Relaxed structures: In0.1875Ga0.8125As0.3125Sb0.6875/In0.1875Al0.8125Sb on InAs(001)

Each layer is strained to the substrate's lattice, and an alloy is one quasirandom cell.

A superlattice of the two layers (Al20As6Ga20In8Sb42), relaxed in r2SCAN:
96
Lattice="8.6069 0 0 0 8.6069 0 0 0 37.1214" pbc="T T T"
In 0.023 0.032 0.703
Ga 4.284 0 0.675
Ga 0.006 4.267 0.732
Ga 4.299 4.303 0.686
Sb 6.422 4.285 2.23
Sb 6.354 0.02 2.275
Sb 2.187 4.277 2.255
Sb 2.256 0.024 2.353
Ga 6.419 6.451 3.736
Ga 6.329 2.157 3.809
Ga 2.188 6.421 3.791
Ga 2.286 2.183 3.893
Sb 8.568 2.217 5.236
Sb 8.582 6.394 5.233
As 4.354 2.148 5.319
Sb 4.329 6.46 5.328
Ga 4.413 4.202 6.714
Ga 4.337 0.103 6.801
Ga 8.469 4.305 6.814
In 8.582 0.003 6.91
Sb 2.181 4.223 8.13
As 2.285 0.094 8.225
As 6.392 4.302 8.22
As 6.325 0.001 8.317
Ga 2.201 2.089 9.648
Ga 6.407 2.175 9.583
Ga 6.319 6.434 9.654
In 2.287 6.523 9.715
Sb 8.593 2.203 11.063
Sb 4.324 2.151 11.195
Sb 8.502 6.387 11.166
As 4.418 6.467 11.258
Ga 4.333 4.395 12.627
Ga 8.596 4.255 12.71
Ga 4.366 8.527 12.671
In 8.569 0.036 12.778
Sb 2.2 4.309 14.185
Sb 6.421 4.281 14.232
Sb 2.283 8.601 14.294
Sb 6.339 0.011 14.395
Ga 2.3 2.184 15.794
Ga 2.182 6.422 15.763
Ga 6.43 6.404 15.794
Ga 6.31 2.194 15.867
Sb 0.018 2.235 17.208
As 4.285 2.18 17.331
Sb 0.011 6.372 17.259
Sb 4.296 6.424 17.339
Al 4.298 0.111 18.739
Al 4.294 4.189 18.793
In 0.008 0.019 18.877
Al 0.012 4.283 18.877
Sb 6.322 0.025 20.442
Sb 2.188 4.277 20.405
Sb 6.421 4.275 20.384
Sb 2.288 0.022 20.457
Al 6.382 6.441 21.94
Al 2.204 2.162 22.006
Al 6.404 2.163 21.996
Al 2.226 6.442 21.954
Sb 8.605 2.148 23.446
Sb 8.604 6.457 23.383
Sb 4.307 2.16 23.634
Sb 4.308 6.447 23.613
Al 4.305 4.309 25.181
In 8.606 4.321 25.167
Al 4.305 8.602 25.184
In 8.606 8.588 25.168
Sb 2.243 4.309 26.82
Sb 6.363 4.309 26.821
Sb 2.232 8.602 26.832
Sb 6.375 8.602 26.833
Al 2.194 2.159 28.371
Al 6.413 2.159 28.37
Al 2.194 6.449 28.378
Al 6.413 6.449 28.377
Sb 8.605 2.232 29.856
Sb 8.605 6.376 29.861
Sb 4.304 2.138 29.991
Sb 4.304 6.47 29.99
In 8.604 0.002 31.52
Al 4.306 4.308 31.517
Al 8.603 4.302 31.506
Al 4.304 8.603 31.573
Sb 2.157 4.309 33.062
Sb 6.448 4.309 33.077
Sb 2.217 8.602 33.195
Sb 6.387 8.601 33.203
Al 2.179 2.194 34.667
Al 6.426 2.19 34.682
Al 2.159 6.412 34.688
Al 6.444 6.416 34.705
Sb 0.006 2.251 36.169
Sb 0.007 6.355 36.235
Sb 4.295 2.167 36.266
Sb 4.292 6.439 36.267
